Relaxed surfaces of YSbPt (F-43m)

Miller indices refer to the conventional cell with roughly a = 6.5 Å. A slab's termination, or an adsorbate's site, needn't be the most stable one. Unless it was free, the lattice is the bulk crystal's, which may come from another functional.

A (100) slab (10 Pt, 10 Sb and 10 Y atoms), relaxed in r2SCAN+rVV10:
30
Lattice="6.5594 0 0 0 6.5594 0 0 0 31.6984" pbc="T T F"
Pt 1.64 4.92 8.206
Sb 3.333 0.054 9.245
Sb 6.506 3.226 9.245
Y 6.464 0.095 9.311
Y 3.375 3.184 9.311
Pt 1.64 1.64 10.965
Pt 4.92 4.92 10.965
Sb 6.555 0.004 12.571
Y 0.007 3.287 12.564
Sb 3.284 3.275 12.571
Y 3.273 6.552 12.564
Pt 4.92 1.64 14.201
Pt 1.64 4.92 14.213
Sb 3.28 0 15.849
Y 6.558 0 15.849
Y 3.281 3.28 15.849
Sb 6.559 3.28 15.849
Pt 1.64 1.64 17.486
Pt 4.92 4.92 17.498
Y 3.273 0.007 19.135
Y 0.007 3.273 19.135
Sb 3.284 3.284 19.128
Sb 6.555 6.555 19.128
Pt 4.92 1.64 20.733
Pt 1.64 4.92 20.734
Y 3.375 3.375 22.387
Y 6.464 6.464 22.387
Sb 6.506 3.333 22.453
Sb 3.333 6.506 22.453
Pt 1.64 1.64 23.493

A (100) slab (5 Pt, 5 Sb and 5 Y atoms), relaxed in r2SCAN+rVV10 with the first 6 atoms held:
15
Lattice="4.6382 0 0 0 4.6382 0 0 0 30.0586" pbc="T T F"
Y 0 0 12.57
Sb 2.319 2.319 12.57
Pt 0 2.319 14.209
Sb 0 0 15.849
Y 2.319 2.319 15.849
Pt 2.319 0 17.489
Pt 0 2.319 8.006
Sb 0 0 9.2
Y 2.319 2.319 9.337
Pt 2.319 0 10.972
Y 0 0 19.136
Sb 2.319 2.319 19.122
Pt 0 2.319 20.724
Y 2.319 2.319 22.379
Sb 0 0 22.458

A (110) slab (7 Pt, 7 Sb and 7 Y atoms), relaxed in r2SCAN+rVV10:
21
Lattice="4.6382 0 0 0 6.5594 0 0 0 29.2145" pbc="T T F"
Sb 0 3.292 7.513
Y 0 6.541 7.653
Pt 2.319 1.619 7.857
Y 2.319 3.28 9.947
Pt 0 4.978 9.977
Sb 2.319 6.521 9.96
Y 0 0.011 12.291
Pt 2.319 1.635 12.288
Sb 0 3.286 12.282
Y 2.319 3.273 14.607
Pt 0 4.926 14.607
Sb 2.319 6.552 14.607
Y 0 0.011 16.924
Pt 2.319 1.635 16.926
Sb 0 3.286 16.933
Pt 0 4.978 19.238
Y 2.319 3.28 19.268
Sb 2.319 6.521 19.254
Pt 2.319 1.619 21.358
Y 0 6.541 21.561
Sb 0 3.292 21.701

A (210) slab (20 Pt, 20 Sb and 20 Y atoms), relaxed in r2SCAN+rVV10:
60
Lattice="6.5594 0 0 0 14.6672 0 0 0 29.9672" pbc="T T F"
Pt 4.892 1.815 8.046
Sb 3.233 14.421 8.192
Sb 6.436 7.302 8.336
Y 0.097 14.577 8.415
Y 3.141 7.52 8.528
Pt 1.64 5.26 9.334
Pt 4.969 12.473 9.319
Sb 0.047 2.997 9.709
Y 0.092 10.151 9.779
Sb 3.321 10.3 9.819
Y 3.259 2.91 9.853
Pt 1.612 0.717 10.607
Pt 4.877 8.091 10.665
Sb 3.315 5.881 11.331
Y 6.548 5.89 11.325
Sb 0.057 13.154 11.318
Y 3.299 13.2 11.307
Pt 4.897 3.675 12.034
Pt 1.612 10.998 12.052
Y 6.551 1.482 12.736
Sb 3.286 1.464 12.766
Sb 0 8.811 12.796
Y 3.267 8.825 12.819
Pt 1.649 6.607 13.528
Pt 4.938 13.935 13.512
Sb 0.01 4.401 14.238
Y 3.286 4.395 14.244
Y 0.011 11.729 14.265
Sb 3.294 11.738 14.265
Pt 1.639 2.191 14.953
Pt 4.919 9.543 15.014
Y 3.29 0.005 15.702
Y 0.006 7.339 15.724
Sb 3.29 7.332 15.729
Sb 0.014 14.663 15.702
Pt 4.928 5.127 16.439
Pt 1.659 12.466 16.455
Y 6.547 2.909 17.148
Sb 3.28 2.923 17.171
Sb 0.006 10.27 17.201
Y 3.271 10.252 17.231
Pt 4.891 0.736 17.915
Pt 1.617 8.058 17.933
Y 3.268 5.844 18.642
Sb 0.035 5.852 18.636
Sb 3.336 13.247 18.649
Y 0.019 13.201 18.661
Pt 1.597 3.643 19.302
Pt 4.891 11.017 19.36
Sb 0.041 1.434 20.148
Y 6.538 8.824 20.114
Y 3.371 1.583 20.188
Sb 3.327 8.736 20.258
Pt 4.92 6.474 20.633
Pt 1.689 13.928 20.649
Y 6.421 4.214 21.439
Sb 3.156 4.432 21.631
Y 3.376 11.824 21.552
Sb 6.512 11.98 21.775
Pt 1.612 9.918 21.921

A (111) slab (4 Pt, 4 Sb and 4 Y atoms), relaxed in r2SCAN+rVV10 with the first 6 atoms held:
12
Lattice="4.6382 0 0 -2.3191 4.0168 0 0 0 28.5547" pbc="T T F"
Sb 2.319 1.339 11.437
Pt 0 0 12.384
Y 0 2.678 13.331
Sb 0 0 15.224
Pt 0 2.678 16.171
Y 2.319 1.339 17.118
Sb 0 2.678 7.824
Pt 2.319 1.339 8.615
Y 0 0 9.529
Sb 0 2.678 19.017
Pt 2.319 1.339 19.967
Y 0 0 20.892
